Relaxed structures: Fm-3m PrH2(111) on P-4m2 InGaAs2(112) [zincblende (110)]

11 cells of PrH2(111) on 3 of InGaAs2(112), with [2-31] along [20-1]; the film is strained by +2.7% and −3.0% in the plane and +0.1% along its normal. The learned potential PET-MAD placed the film on the substrate, for up to three pairs of terminations. DFT then relaxed up to 6 Å on each side of the interface, with the rest of the substrate held and the rest of the film rigid, and the same atoms of each slab alone.

The interface (66 As, 33 Ga, 88 H, 33 In and 44 Pr atoms), relaxed in r2SCAN+rVV10:
264
Lattice="5.8388 8.3214 0 -11.6777 8.3214 0 0 0 48" pbc="T T F"
As -1.529 1.678 6.815
As -7.367 9.999 6.815
As -1.529 9.999 6.815
As -7.596 6.077 6.976
As -1.758 6.077 6.976
As 4.081 6.077 6.976
In -0.413 3.92 7.555
Ga -6.257 8.002 7.62
Ga -0.419 8.002 7.62
Ga 5.42 8.002 7.62
In -6.252 12.241 7.555
In -0.413 12.241 7.555
In -8.735 10.122 9.09
In -2.896 10.122 9.09
In 2.943 10.122 9.09
Ga -2.912 5.968 9.166
Ga 2.927 5.968 9.166
As -10.212 7.96 9.156
As -4.373 7.96 9.156
As 1.466 7.96 9.156
Ga -2.912 14.289 9.166
As -4.363 3.971 9.325
As 1.476 3.971 9.325
As -4.363 12.292 9.325
As -7.308 5.916 11.207
As -1.469 5.916 11.207
As -7.308 14.237 11.207
As -1.506 1.921 11.349
Ga -0.017 3.903 11.32
In -5.857 8.094 11.325
In -0.018 8.094 11.325
As -7.345 10.242 11.349
As -1.506 10.242 11.349
Ga -5.856 12.225 11.32
Ga -0.017 12.225 11.32
In -5.857 16.416 11.325
As -4.379 3.852 13.296
As 1.46 3.852 13.296
As -4.379 12.174 13.296
In -2.919 6.018 13.38
In 2.919 6.018 13.38
Ga -8.758 10.178 13.38
Ga -2.919 10.178 13.38
Ga 2.919 10.178 13.38
In -2.919 14.339 13.38
As -10.218 8.183 13.464
As -4.379 8.183 13.464
As 1.46 8.183 13.464
As -1.46 1.804 15.376
As -7.299 10.125 15.376
As -1.46 10.125 15.376
In 0 3.969 15.46
As -7.299 6.135 15.544
As -1.46 6.135 15.544
Ga -5.839 8.13 15.46
Ga 0 8.13 15.46
In -5.839 12.291 15.46
In 0 12.291 15.46
As -7.299 14.456 15.544
Ga -5.839 16.451 15.46
Ga -2.919 6.082 17.54
Ga 2.919 6.082 17.54
As -10.218 8.077 17.456
As -4.379 8.077 17.456
As 1.46 8.077 17.456
In -8.758 10.242 17.54
In -2.919 10.242 17.54
In 2.919 10.242 17.54
Ga -2.919 14.403 17.54
As -4.379 4.086 17.624
As 1.46 4.086 17.624
As -4.379 12.408 17.624
As -7.299 6.028 19.536
As -1.46 6.028 19.536
As -7.299 14.35 19.536
Ga 0 4.033 19.62
In -5.839 8.194 19.62
In 0 8.194 19.62
Ga -5.839 12.354 19.62
Ga 0 12.354 19.62
In -5.839 16.515 19.62
As -1.46 2.038 19.704
As -7.299 10.359 19.704
As -1.46 10.359 19.704
As -4.379 3.98 21.616
As 1.46 3.98 21.616
As -4.379 12.301 21.616
In -2.919 6.145 21.7
In 2.919 6.145 21.7
Ga -8.758 10.306 21.7
Ga -2.919 10.306 21.7
Ga 2.919 10.306 21.7
In -2.919 14.467 21.7
As -10.218 8.311 21.784
As -4.379 8.311 21.784
As 1.46 8.311 21.784
As -1.489 1.911 23.733
Ga -5.894 8.29 23.724
As -1.49 10.206 23.698
As -7.338 10.28 23.734
In -0.03 12.362 23.745
In 0.035 4.04 23.821
Ga -0.039 8.206 23.753
In -5.865 12.434 23.759
Ga -5.841 16.575 23.778
As -7.262 6.25 23.851
As -1.475 6.188 23.882
As 4.353 6.272 23.914
As -4.451 8.146 25.701
As -10.125 8.228 25.719
Ga -3.012 6.149 25.83
As 1.359 8.136 25.765
In -2.977 10.301 25.846
Ga -2.871 14.526 25.833
As -4.442 4.112 25.917
In 2.895 10.258 25.931
As -4.319 12.557 25.864
As 1.465 4.197 26.015
Ga 2.911 6.21 25.961
In -8.634 10.401 26.039
Ga -0.21 12.349 27.759
Ga 0.021 4.252 28.043
As -1.872 6.049 27.987
As 4.232 6.328 28.034
In -0.058 8.055 27.956
In -11.369 8.301 27.976
Ga -5.458 12.731 28.012
As -1.47 2.137 28.083
As -7.535 6.04 28.09
In -5.505 8.07 28.056
As -1.63 10.333 28.141
As -7.042 10.632 28.149
H -4.97 3.96 29.174
H 2.472 4.447 30.165
H -8.664 8.989 30.195
Pr 1.542 2.409 30.315
H 1.966 8.334 30.307
Pr -2.019 4.029 30.416
Pr 1.098 6.237 30.418
Pr -2.627 7.855 30.412
Pr -9.622 6.957 30.477
Pr 4.225 8.493 30.46
Pr 0.484 10.08 30.46
Pr -3.205 11.674 30.455
Pr -6.985 12.993 30.532
Pr -5.882 5.686 30.609
Pr -6.459 9.343 30.73
H -6.05 15.057 30.874
H -1.2 6.09 31.043
H -0.683 2.207 31.11
H -3.564 5.724 31.149
H -4.055 9.62 31.093
H 2.728 10.373 31.243
H -0.858 11.911 31.165
H 0.216 4.226 31.329
H -0.266 8.066 31.287
H -10.9 8.712 31.343
H -1.733 9.881 31.311
H -4.651 13.302 31.35
H -2.292 13.622 31.35
H 3.257 6.454 31.363
H -7.38 7.355 31.376
H -8.018 11.014 31.393
H -5.517 11.332 31.43
H -4.907 7.616 31.658
H 1.531 2.472 32.77
H -2.143 4.02 32.801
H 1.018 6.269 32.814
H -2.642 7.759 32.785
H 4.169 8.535 32.846
H 0.488 10.03 32.81
H -3.224 11.536 32.81
H -5.926 5.51 32.923
H -9.634 6.998 32.855
H -6.997 13.08 32.916
H -6.484 9.296 33.062
Pr 0.105 4.21 33.718
Pr -3.643 5.72 33.691
Pr -0.427 7.998 33.722
Pr -11.048 8.755 33.727
Pr -4.162 9.475 33.724
Pr 2.707 10.32 33.696
Pr -0.95 11.764 33.699
Pr -4.706 13.254 33.745
Pr 3.252 6.493 33.765
Pr -7.399 7.229 33.785
Pr -7.939 11.029 33.776
H -0.849 2.172 34.48
H -4.567 3.705 34.506
H 2.326 4.455 34.496
H -1.373 5.947 34.472
H -5.095 7.455 34.514
H 1.816 8.254 34.482
H -8.821 8.97 34.505
H -1.901 9.721 34.479
H -5.612 11.211 34.509
H -2.434 13.47 34.494
H -6.144 15.02 34.49
H 0.058 4.189 36.045
H -3.658 5.702 36.045
H 3.243 6.459 36.045
H -7.373 7.215 36.045
H -0.473 7.972 36.045
H -11.089 8.728 36.045
H -4.188 9.485 36.045
H 2.712 10.241 36.045
H -7.904 10.998 36.045
H -1.004 11.754 36.045
H -4.719 13.267 36.045
Pr -0.869 2.14 36.904
Pr -4.584 3.653 36.904
Pr 2.316 4.41 36.904
Pr -1.4 5.923 36.904
Pr -5.115 7.436 36.904
Pr 1.785 8.192 36.904
Pr -8.831 8.949 36.904
Pr -1.93 9.705 36.904
Pr -5.646 11.218 36.904
Pr -2.461 13.488 36.904
Pr -6.177 15.001 36.904
H 1.397 2.364 37.787
H -2.319 3.877 37.787
H -6.035 5.39 37.787
H 0.866 6.147 37.787
H -2.85 7.66 37.787
H 4.051 8.416 37.787
H -6.565 9.173 37.787
H 0.335 9.929 37.787
H -3.38 11.442 37.787
H -7.096 12.955 37.787
H -3.911 15.225 37.787
H -0.871 2.129 39.348
H -4.587 3.642 39.348
H 2.313 4.398 39.348
H -1.402 5.911 39.348
H -5.118 7.424 39.348
H 1.783 8.181 39.348
H -8.834 8.937 39.348
H -1.933 9.694 39.348
H -5.649 11.207 39.348
H -2.464 13.476 39.348
H -6.179 14.989 39.348
Pr 1.386 2.353 40.128
Pr -2.329 3.866 40.128
Pr -6.045 5.379 40.128
Pr 0.855 6.136 40.128
Pr -2.86 7.649 40.128
Pr 4.04 8.405 40.128
Pr -6.576 9.162 40.128
Pr 0.325 9.918 40.128
Pr -3.391 11.431 40.128
Pr -7.106 12.944 40.128
Pr -3.922 15.214 40.128
H -0.061 4.089 41.076
H -3.776 5.602 41.076
H 3.124 6.358 41.076
H -7.492 7.115 41.076
H -0.591 7.871 41.076
H -11.207 8.628 41.076
H -4.307 9.384 41.076
H 2.594 10.141 41.076
H -8.023 10.897 41.076
H -1.122 11.654 41.076
H -4.838 13.167 41.076

The strained slab of Fm-3m PrH2(111) alone (88 H and 44 Pr atoms), relaxed in r2SCAN+rVV10:
132
Lattice="5.8388 8.3214 0 -11.6777 8.3214 0 0 0 25.6" pbc="T T F"
H -0.744 2.26 7.157
H -4.46 3.773 7.157
H 2.44 4.529 7.157
H -1.275 6.042 7.157
H -4.991 7.555 7.157
H 1.91 8.312 7.157
H -8.707 9.069 7.157
H -1.806 9.825 7.157
H -5.522 11.338 7.157
H -2.337 13.607 7.157
H -6.052 15.12 7.157
Pr 1.53 2.49 8.11
Pr -2.186 4.003 8.11
Pr -5.901 5.516 8.11
Pr 0.999 6.272 8.11
Pr -9.617 7.029 8.11
Pr -2.716 7.785 8.11
Pr 4.184 8.542 8.11
Pr -6.432 9.298 8.11
Pr 0.468 10.055 8.11
Pr -3.247 11.568 8.11
Pr -6.963 13.081 8.11
H 0.076 4.223 8.8
H -3.639 5.736 8.8
H 3.261 6.493 8.8
H -7.355 7.249 8.8
H -0.454 8.006 8.8
H -11.07 8.762 8.8
H -4.17 9.519 8.8
H 2.73 10.275 8.8
H -7.886 11.032 8.8
H -0.985 11.788 8.8
H -4.701 13.301 8.8
H 1.505 2.467 10.403
H -2.211 3.98 10.403
H -5.927 5.493 10.403
H 0.974 6.25 10.403
H -9.642 7.006 10.403
H -2.742 7.763 10.403
H 4.159 8.519 10.403
H -6.457 9.276 10.403
H 0.443 10.032 10.403
H -3.272 11.545 10.403
H -6.988 13.058 10.403
Pr 0.053 4.204 11.222
Pr -3.663 5.717 11.222
Pr 3.238 6.474 11.222
Pr -7.379 7.23 11.222
Pr -0.478 7.987 11.222
Pr -11.094 8.743 11.222
Pr -4.194 9.5 11.222
Pr 2.707 10.256 11.222
Pr -7.909 11.013 11.222
Pr -1.009 11.769 11.222
Pr -4.724 13.282 11.222
H -0.864 2.158 12.052
H -4.579 3.671 12.052
H 2.321 4.427 12.052
H -1.395 5.94 12.052
H -5.11 7.453 12.052
H 1.79 8.21 12.052
H -8.826 8.966 12.052
H -1.925 9.723 12.052
H -5.641 11.236 12.052
H -2.456 13.505 12.052
H -6.172 15.018 12.052
H 0.047 4.191 13.586
H -3.669 5.704 13.586
H 3.231 6.46 13.586
H -7.385 7.217 13.586
H -0.484 7.973 13.586
H -11.1 8.73 13.586
H -4.2 9.486 13.586
H 2.701 10.243 13.586
H -7.916 10.999 13.586
H -1.015 11.756 13.586
H -4.731 13.269 13.586
Pr -0.88 2.142 14.445
Pr -4.596 3.655 14.445
Pr 2.305 4.412 14.445
Pr -1.411 5.925 14.445
Pr -5.127 7.438 14.445
Pr 1.774 8.194 14.445
Pr -8.842 8.951 14.445
Pr -1.942 9.707 14.445
Pr -5.657 11.22 14.445
Pr -2.473 13.49 14.445
Pr -6.188 15.003 14.445
H 1.385 2.366 15.328
H -2.33 3.879 15.328
H -6.046 5.392 15.328
H 0.855 6.149 15.328
H -2.861 7.662 15.328
H 4.039 8.418 15.328
H -6.577 9.175 15.328
H 0.324 9.931 15.328
H -3.392 11.444 15.328
H -7.108 12.957 15.328
H -3.923 15.227 15.328
H -0.883 2.131 16.889
H -4.598 3.644 16.889
H 2.302 4.4 16.889
H -1.414 5.913 16.889
H -5.129 7.426 16.889
H 1.771 8.183 16.889
H -8.845 8.939 16.889
H -1.945 9.696 16.889
H -5.66 11.209 16.889
H -2.475 13.478 16.889
H -6.191 14.991 16.889
Pr 1.375 2.355 17.669
Pr -2.341 3.868 17.669
Pr -6.056 5.381 17.669
Pr 0.844 6.138 17.669
Pr -2.872 7.651 17.669
Pr 4.029 8.407 17.669
Pr -6.587 9.164 17.669
Pr 0.313 9.92 17.669
Pr -3.402 11.433 17.669
Pr -7.118 12.946 17.669
Pr -3.933 15.216 17.669
H -0.072 4.091 18.617
H -3.788 5.604 18.617
H 3.113 6.36 18.617
H -7.503 7.117 18.617
H -0.603 7.873 18.617
H -11.219 8.63 18.617
H -4.318 9.386 18.617
H 2.582 10.143 18.617
H -8.034 10.899 18.617
H -1.134 11.656 18.617
H -4.849 13.169 18.617
